Relaxed structures: C2/m AlWO4(20-1) on I-42d CuInS2(101)

1 cell of AlWO4(20-1) on 1 of CuInS2(101), with [010] along [010]; the film is strained by −1.7% and −3.7% in the plane and +1.9% along its normal. The learned potential PET-MAD placed the film on the substrate, for up to three pairs of terminations. DFT then relaxed up to 6 Å on each side of the interface, with the rest of the substrate held and the rest of the film rigid, and the same atoms of each slab alone.

The interface (14 Al, 10 Cu, 10 In, 56 O, 20 S and 14 W atoms), relaxed in r2SCAN+rVV10:
124
Lattice="5.4971 0 0 2.7485 6.1944 0 0 0 61.44" pbc="T T F"
S 1.465 2.058 6.735
Cu 5.491 0.662 7.371
Cu 5.807 3.42 8.023
S 6.739 5.568 8.202
In 2.645 1.441 8.783
S 4.224 3.237 9.566
In 2.75 5.154 10.151
S 1.394 0.859 10.89
Cu 5.51 2.629 11.373
S 6.712 4.486 11.984
Cu 2.748 0.145 12.6
S 4.123 1.927 13.073
In 2.748 3.852 13.832
S 4.282 5.705 14.448
In 5.497 1.364 15.063
S 6.871 3.289 15.822
Cu 5.497 5.071 16.295
S 3.963 0.73 16.911
Cu 2.748 2.584 17.526
S 4.123 4.367 17.999
In 5.497 0.097 18.758
S 1.534 1.95 19.374
In 5.497 3.803 19.99
S 6.871 5.728 20.748
Cu 2.748 1.316 21.221
S 3.963 3.17 21.837
Cu 2.748 5.023 22.453
S 1.374 0.611 22.926
In 5.497 2.536 23.684
S 7.031 4.389 24.3
In 2.748 0.048 24.916
S 4.103 1.996 25.652
Cu 2.694 3.74 26.204
S 3.953 5.59 26.722
Cu 5.51 1.266 27.316
S 6.839 3.041 27.919
In 5.493 5.026 28.622
S 4.285 0.636 29.114
In 2.912 2.51 29.839
S 3.902 4.697 30.465
O 1.573 1.898 31.509
O 4.216 1.931 31.788
O 5.624 6.097 32.946
W 5.726 1.819 33.009
O 5.677 3.73 33.039
Al 4.239 4.868 32.988
O 2.857 6.115 32.958
W 2.766 1.804 33.084
O 2.811 3.728 33.094
Al 6.992 4.952 33.357
O 4.263 1.808 34.413
O 1.47 1.814 34.563
O 4.246 4.947 34.917
O 6.989 4.994 35.128
Al 4.245 1.831 36.33
O 2.856 0.639 36.429
O 5.629 0.634 36.44
O 2.877 3.071 36.408
O 5.607 3.074 36.42
Al 1.492 1.874 36.523
W 2.988 4.953 36.454
W 5.497 4.954 36.455
O 6.991 4.942 37.792
O 4.243 4.968 37.95
O 4.242 1.833 38.277
O 1.493 1.859 38.436
Al 6.991 4.926 39.687
W 2.974 1.851 39.783
W 5.509 1.85 39.783
O 2.882 3.732 39.777
O 5.604 3.731 39.777
O 2.855 6.162 39.789
O 5.63 6.163 39.789
Al 4.243 4.969 39.879
O 1.494 1.841 41.13
O 4.243 1.867 41.289
O 6.991 4.926 41.616
O 4.242 4.952 41.775
Al 1.494 1.825 43.026
O 2.882 0.631 43.116
O 5.604 0.63 43.116
O 2.855 3.062 43.128
O 5.63 3.062 43.128
W 2.76 4.944 43.122
W 5.723 4.944 43.122
Al 4.243 1.869 43.218
O 4.242 4.935 44.469
O 6.991 4.961 44.628
O 1.494 1.826 44.955
O 4.242 1.852 45.113
Al 4.242 4.919 46.365
W 2.76 1.843 46.461
W 5.723 1.844 46.461
O 2.855 3.724 46.455
O 5.63 3.725 46.455
O 2.881 6.156 46.467
O 5.604 6.156 46.466
Al 6.991 4.962 46.556
O 4.242 1.834 47.808
O 1.494 1.861 47.966
O 4.242 4.919 48.293
O 6.99 4.945 48.452
Al 4.242 1.807 49.736
W 2.981 4.938 49.779
W 5.503 4.938 49.779
O 2.847 0.63 49.852
O 5.638 0.631 49.852
Al 1.493 1.875 49.944
O 2.896 3.049 49.859
O 5.587 3.05 49.86
O 6.991 4.914 51.14
O 4.241 4.96 51.29
O 4.241 1.814 51.801
O 1.493 1.851 51.904
Al 6.991 4.896 52.917
Al 4.242 4.95 53.062
W 2.95 1.827 53.298
W 5.537 1.826 53.3
O 2.878 3.764 53.298
O 5.607 3.765 53.299
O 2.838 6.086 53.309
O 5.646 6.087 53.308
O 1.494 1.796 54.528
O 4.244 1.889 54.714

The strained slab of C2/m AlWO4(20-1) alone (14 Al, 56 O and 14 W atoms), relaxed in r2SCAN+rVV10:
84
Lattice="5.4971 0 0 2.7485 6.1944 0 0 0 38.4" pbc="T T F"
O 1.497 1.578 7.628
O 4.245 2.015 7.799
W 2.768 1.933 9.03
W 5.722 1.933 9.03
O 2.837 3.852 9
O 5.653 3.852 9
O 2.865 6.18 9.1
O 5.625 6.179 9.1
Al 4.245 5.005 9.238
Al 6.994 5.045 9.408
O 4.245 1.872 10.444
O 1.497 1.882 10.57
O 4.245 4.913 11.035
O 6.994 4.949 11.205
Al 4.245 1.829 12.328
O 2.86 0.627 12.476
O 5.631 0.627 12.476
Al 1.497 1.867 12.549
O 2.881 3.067 12.499
O 5.609 3.067 12.499
W 2.982 4.944 12.544
W 5.509 4.944 12.544
O 6.994 4.937 13.869
O 4.246 4.963 14.028
O 4.245 1.827 14.355
O 1.496 1.853 14.514
Al 6.994 4.921 15.765
W 2.977 1.845 15.861
W 5.512 1.845 15.861
O 2.885 3.727 15.855
O 5.607 3.726 15.855
O 2.858 6.157 15.867
O 5.633 6.158 15.867
Al 4.246 4.964 15.957
O 1.496 1.836 17.208
O 4.246 1.862 17.367
O 6.994 4.921 17.693
O 4.245 4.947 17.852
Al 1.497 1.82 19.104
O 2.885 0.626 19.193
O 5.607 0.625 19.193
O 2.858 3.057 19.205
O 5.633 3.057 19.205
W 2.763 4.939 19.2
W 5.726 4.939 19.199
Al 4.246 1.863 19.295
O 4.245 4.93 20.547
O 6.994 4.956 20.705
O 1.497 1.821 21.032
O 4.245 1.847 21.191
Al 4.245 4.914 22.442
W 2.763 1.838 22.538
W 5.726 1.839 22.538
O 2.858 3.719 22.532
O 5.633 3.72 22.532
O 2.884 6.151 22.544
O 5.607 6.151 22.544
Al 6.994 4.957 22.634
O 4.245 1.829 23.886
O 1.497 1.855 24.044
O 4.245 4.914 24.371
O 6.993 4.94 24.53
Al 4.245 1.802 25.814
O 2.85 0.625 25.93
O 5.641 0.625 25.929
O 2.899 3.044 25.936
O 5.589 3.045 25.937
W 2.984 4.933 25.857
W 5.506 4.933 25.856
Al 1.496 1.87 26.022
O 6.994 4.909 27.218
O 4.244 4.955 27.368
O 4.244 1.809 27.879
O 1.496 1.846 27.982
Al 6.994 4.89 28.995
Al 4.245 4.945 29.14
W 2.953 1.821 29.376
W 5.54 1.821 29.378
O 2.881 3.759 29.376
O 5.61 3.76 29.376
O 2.841 6.081 29.386
O 5.649 6.082 29.386
O 1.496 1.791 30.605
O 4.247 1.884 30.791

The interface (14 Al, 10 Cu, 10 In, 56 O, 20 S and 14 W atoms), relaxed in r2SCAN+rVV10:
124
Lattice="5.4971 0 0 2.7485 6.1944 0 0 0 61.44" pbc="T T F"
S 6.85 5.666 6.742
S 4.359 3.288 7.942
In 3.139 1.217 8.026
In 2.766 5.019 8.607
S 1.265 0.827 9.524
Cu 5.394 2.672 9.882
S 6.734 4.461 10.526
Cu 2.767 0.115 11.128
S 4.109 1.922 11.638
In 2.748 3.852 12.386
S 4.282 5.705 13.002
In 5.497 1.364 13.617
S 6.871 3.289 14.376
Cu 5.497 5.071 14.849
S 3.963 0.73 15.465
Cu 2.748 2.584 16.08
S 4.123 4.367 16.553
In 5.497 0.097 17.312
S 1.534 1.95 17.928
In 5.497 3.803 18.544
S 6.871 5.728 19.302
Cu 2.748 1.316 19.775
S 3.963 3.17 20.391
Cu 2.748 5.023 21.007
S 1.374 0.611 21.48
In 5.497 2.536 22.238
S 7.031 4.389 22.854
In 2.748 0.048 23.47
S 4.123 1.972 24.229
Cu 2.748 3.755 24.701
S 3.963 5.609 25.317
Cu 5.442 1.227 25.983
S 1.363 3.006 26.366
In 5.569 4.979 27.112
S 4.297 0.634 27.899
In 2.674 2.451 28.413
S 3.978 4.504 28.926
Cu 0.081 0.15 29.791
Cu 5.522 3.668 30.233
S 1.354 1.953 30.408
O 7.836 5.315 31.5
O 5.113 5.099 31.728
O 3.69 3.247 32.934
O 3.721 0.903 32.98
W 3.614 5.169 33.008
W 6.584 5.181 33.017
O 0.907 0.884 33.056
Al 2.308 2.047 33.074
O 6.446 3.272 33.061
Al 5.063 2.103 33.338
O 5.085 5.186 34.392
O 2.348 5.19 34.541
O 2.34 2.072 34.935
O 5.072 2.108 35.121
Al 5.083 5.17 36.297
O 0.971 0.215 36.422
O 3.699 0.213 36.422
O 3.697 3.971 36.417
O 6.469 3.97 36.411
W 1.073 2.093 36.456
W 3.59 2.093 36.46
Al 2.335 5.21 36.507
O 5.081 2.084 37.79
O 2.333 2.11 37.949
O 5.081 5.169 38.275
O 2.332 5.195 38.434
Al 5.081 2.067 39.685
O 0.972 0.874 39.775
O 3.694 0.873 39.775
O 3.72 3.305 39.787
O 6.442 3.304 39.787
W 3.813 5.187 39.781
W 6.347 5.186 39.782
Al 2.333 2.111 39.877
O 2.332 5.177 41.129
O 5.081 5.204 41.287
O 5.081 2.068 41.614
O 2.332 2.094 41.773
Al 2.332 5.161 43.024
O 0.945 0.204 43.126
O 3.72 0.204 43.126
W 3.813 2.086 43.12
W 6.347 2.086 43.12
O 3.72 3.968 43.114
O 6.442 3.967 43.114
Al 5.081 5.205 43.216
O 2.332 2.077 44.468
O 5.081 2.103 44.626
O 2.332 5.162 44.953
O 5.08 5.188 45.112
Al 2.332 2.061 46.363
O 0.945 0.866 46.453
O 3.72 0.867 46.453
O 3.694 3.297 46.465
O 6.468 3.298 46.465
W 3.599 5.179 46.459
W 6.561 5.18 46.459
Al 5.081 2.104 46.555
O 5.081 5.17 47.806
O 2.333 5.197 47.965
O 2.332 2.061 48.291
O 5.08 2.087 48.45
Al 5.08 5.143 49.734
W 1.071 2.08 49.778
W 3.593 2.08 49.777
O 0.986 0.191 49.857
O 3.677 0.192 49.858
O 3.685 3.966 49.851
O 6.477 3.967 49.85
Al 2.332 5.211 49.942
O 5.081 2.056 51.138
O 2.331 2.102 51.289
O 5.08 5.151 51.799
O 2.332 5.187 51.903
Al 5.081 2.037 52.916
Al 2.333 2.092 53.061
O 0.968 0.905 53.297
O 3.697 0.907 53.297
O 3.736 3.229 53.307
O 6.425 3.228 53.307
W 3.789 5.163 53.296
W 6.376 5.162 53.299
O 2.332 5.133 54.526
O 5.082 5.225 54.712
